Relaxed point defects in Sc3As2Se (Immm)

Each is one defect in a periodic cell, named by the atoms that it adds and removes. Nearby atoms may have rearranged, and its site needn't be the most stable one. Unless it was free, the lattice is the bulk crystal's, which may come from another functional.

One Sc vacancy (As16Sc23Se8), relaxed in r2SCAN:
47
Lattice="-7.7287 5.4684 0 15.4575 0 0 0 0 -11.6185" pbc="T T T"
Sc 0 0 -11.567
Sc 7.729 0 -11.612
Se -3.864 2.734 -11.616
Se 3.864 2.734 -11.616
As 1.929 0 -9.698
As 5.79 0 -9.701
As 9.668 0 -9.701
As 13.528 0 -9.698
Sc -1.902 2.702 -9.574
Sc 1.902 2.702 -9.574
Sc 5.827 2.767 -9.574
Sc 9.631 2.767 -9.574
Sc 3.817 0 -7.838
Sc 7.729 0 -7.822
Sc 11.64 0 -7.838
As -3.864 2.734 -7.73
As 0 2.742 -7.719
As 3.864 2.734 -7.73
As 7.729 2.727 -7.719
Se 1.956 0 -5.788
Se 5.79 0 -5.81
Se 9.668 0 -5.81
Se 13.502 0 -5.788
Sc -1.91 2.712 -5.827
Sc 1.91 2.712 -5.827
Sc 5.819 2.757 -5.827
Sc 9.638 2.757 -5.827
As -3.864 2.734 -3.902
As 0 2.736 -3.891
As 3.864 2.734 -3.902
As 7.729 2.733 -3.891
Sc 0 0 -3.841
Sc 3.848 0 -3.807
Sc 7.729 0 -3.805
Sc 11.61 0 -3.807
Sc -1.937 2.733 -2.023
Sc 1.937 2.733 -2.023
Sc 5.792 2.736 -2.023
Sc 9.666 2.736 -2.023
As 1.919 0 -1.92
As 5.798 0 -1.919
As 9.66 0 -1.919
As 13.538 0 -1.92
Sc 3.855 0 -0.001
Sc 11.603 0 -0.001
Se 0 2.735 0
Se 7.729 2.734 0

One Se vacancy (As16Sc24Se7), relaxed in r2SCAN:
47
Lattice="-7.7287 5.4684 0 15.4575 0 0 0 0 -11.6185" pbc="T T T"
As 1.932 0 -9.686
As 5.788 0 -9.692
As 9.661 0 -9.703
As 13.534 0 -9.692
Sc -1.932 2.734 -9.592
Sc 1.932 2.729 -9.582
Sc 5.797 2.734 -9.592
Sc 9.661 2.739 -9.582
Sc 3.884 0 -7.83
Sc 7.731 0 -7.822
Sc 11.59 0 -7.822
Sc 15.438 0 -7.83
As -3.87 2.747 -7.715
As 0.005 2.722 -7.715
As 3.859 2.722 -7.715
As 7.734 2.747 -7.715
Se 5.784 0 -5.809
Se 9.661 0 -5.809
Se 13.538 0 -5.809
Sc -1.932 2.734 -5.809
Sc 5.797 2.734 -5.809
Sc 9.661 2.707 -5.809
Sc 1.932 2.761 -5.809
As -3.87 2.747 -3.903
As 0.005 2.722 -3.903
As 3.859 2.722 -3.903
As 7.734 2.747 -3.903
Sc 3.884 0 -3.789
Sc 7.731 0 -3.797
Sc 11.59 0 -3.797
Sc 15.438 0 -3.789
Sc -1.932 2.734 -2.026
Sc 1.932 2.729 -2.036
Sc 5.797 2.734 -2.026
Sc 9.661 2.739 -2.036
As 1.932 0 -1.933
As 5.788 0 -1.927
As 9.661 0 -1.915
As 13.534 0 -1.927
Sc 0.001 0 0
Sc 3.863 0 0
Sc 7.726 0 0
Sc 11.596 0 0
Se 0.002 2.735 0
Se 3.863 2.735 0
Se 7.731 2.733 0
Se 11.591 2.733 0
